Relaxed structures: Ag2SiTe3

One point defect at a time was put into Ag2SiTe3: Si vacancy; Ag vacancy (site 1 of 2); Si interstitial. The perfect cell has 24 atoms. Its lattice was held, and the atoms relaxed.

A neutral Si vacancy in Ag2SiTe3 (P21/c), 24-atom cell, relaxed in PBEsol:
23
Lattice="7.0865 0 0.0012 0 7.2613 0 0.3475 0 12.9994" pbc="T T T"
Te 2.12 5.759 0.316
Te 1.726 1.78 1.401
Ag 6.152 2.618 2.049
Te 5.911 5.39 1.954
Ag 3.309 3.966 2.147
Ag 0.143 0.347 3.412
Te 2.064 5.75 4.238
Ag 4.81 6.184 4.441
Te 4.97 1.736 4.455
Te 1.58 2.336 6.325
Si 1.324 4.907 6.503
Si 6.125 2.573 6.552
Te 5.863 5.125 6.769
Ag 2.655 1.189 8.624
Te 2.551 5.625 8.618
Te 5.435 1.462 8.708
Ag 0.371 7.034 9.669
Ag 3.875 2.906 10.7
Te 5.696 5.132 10.866
Ag 1.437 4.536 11.01
Te 1.383 1.822 11.509
Te 5.318 1.559 12.77
Si 4.931 6.299 12.951

A neutral Ag vacancy (site 1 of 2) in Ag2SiTe3 (P21/c), 24-atom cell, relaxed in PBEsol:
23
Lattice="7.0865 0 0.0012 0 7.2613 0 0.3475 0 12.9994" pbc="T T T"
Te 2.171 5.788 0.037
Ag 5.963 2.524 1.952
Te 5.929 5.333 1.999
Te 1.646 2.15 2.087
Ag 3.638 3.921 2.998
Ag 7.101 0.302 3.449
Te 2.032 5.81 4.352
Te 4.82 1.703 4.502
Ag 4.803 6.139 4.516
Te 1.515 2.188 6.23
Si 6.075 2.519 6.542
Si 1.333 4.75 6.504
Te 5.879 5.073 6.814
Ag 2.601 1.104 8.549
Te 2.481 5.546 8.582
Te 5.362 1.408 8.661
Ag 0.372 7.014 9.787
Ag 3.841 3.466 9.92
Te 1.526 2.119 10.988
Te 6.011 4.95 10.975
Te 5.238 1.417 12.661
Si 2.709 1.055 12.942
Si 5.025 6.124 12.935

A neutral Ag vacancy (site 1 of 2) in Ag2SiTe3 (P21/c), 24-atom cell, relaxed in r2SCAN:
23
Lattice="7.2614 0 -0.006 0 7.3943 0 0.3427 0 13.2266" pbc="T T T"
Ag 6.126 2.549 1.996
Te 5.963 5.398 1.998
Te 1.679 2.166 2.086
Ag 3.705 3.915 3.112
Ag 7.304 0.221 3.419
Te 2.089 5.89 4.471
Te 5.047 1.695 4.595
Ag 4.907 6.227 4.574
Te 1.523 2.289 6.404
Si 6.247 2.541 6.649
Si 1.355 4.855 6.621
Te 6.063 5.098 6.858
Ag 2.668 1.121 8.726
Te 2.43 5.668 8.729
Te 5.477 1.478 8.769
Ag 3.951 3.596 10.045
Ag 0.331 7.223 9.99
Te 1.639 2.179 11.2
Te 6.121 5.104 11.181
Te 5.319 1.392 12.939
Si 5.108 6.233 13.148
Si 2.779 1.106 13.166
Te 2.596 5.971 13.207

A neutral Si interstitial in Ag2SiTe3 (P21/c), 24-atom cell, relaxed in PBEsol:
25
Lattice="7.0865 0 0.0012 0 7.2613 0 0.3475 0 12.9994" pbc="T T T"
Te 2.793 5.03 0.348
Ag 5.884 2.509 2.024
Te 6.115 5.336 2.096
Te 1.602 2.206 2.232
Ag 3.654 4.058 3.072
Ag 7.069 0.358 3.492
Te 2.104 5.989 4.413
Te 4.761 1.809 4.554
Ag 4.869 6.219 4.575
Te 1.531 2.266 6.139
Si 6.113 2.628 6.52
Si 1.388 4.816 6.478
Te 5.967 5.179 6.861
Ag 2.629 1.258 8.438
Te 2.73 5.695 8.41
Te 5.413 1.462 8.598
Ag 0.445 7.161 9.675
Ag 3.86 3.442 9.848
Te 5.895 5.164 10.774
Te 1.48 2.21 10.909
Ag 1.655 5.008 10.97
Te 5.134 1.51 12.717
Si 1.189 6.663 12.913
Si 2.58 1.269 12.992
Si 5.416 6.25 12.976

A neutral Si interstitial in Ag2SiTe3 (P21/c), 24-atom cell, relaxed in r2SCAN:
25
Lattice="7.2614 0 -0.006 0 7.3943 0 0.3427 0 13.2266" pbc="T T T"
Te 2.765 5.178 0.346
Ag 6.066 2.516 2.067
Te 6.155 5.393 2.068
Te 1.655 2.204 2.226
Ag 3.735 4.044 3.183
Ag 7.297 0.254 3.441
Te 2.168 6.049 4.524
Te 5.011 1.79 4.637
Ag 4.987 6.303 4.605
Te 1.564 2.387 6.312
Si 6.301 2.644 6.618
Si 1.409 4.939 6.604
Te 6.14 5.198 6.892
Ag 2.734 1.286 8.585
Te 2.672 5.825 8.581
Te 5.561 1.529 8.704
Ag 0.415 0.001 9.922
Ag 3.989 3.569 9.95
Te 5.99 5.322 11
Te 1.633 2.309 11.089
Ag 1.581 5.147 11.187
Te 5.228 1.44 13
Si 2.661 1.344 13.193
Si 5.377 6.301 13.215
Si 1.274 6.882 13.169
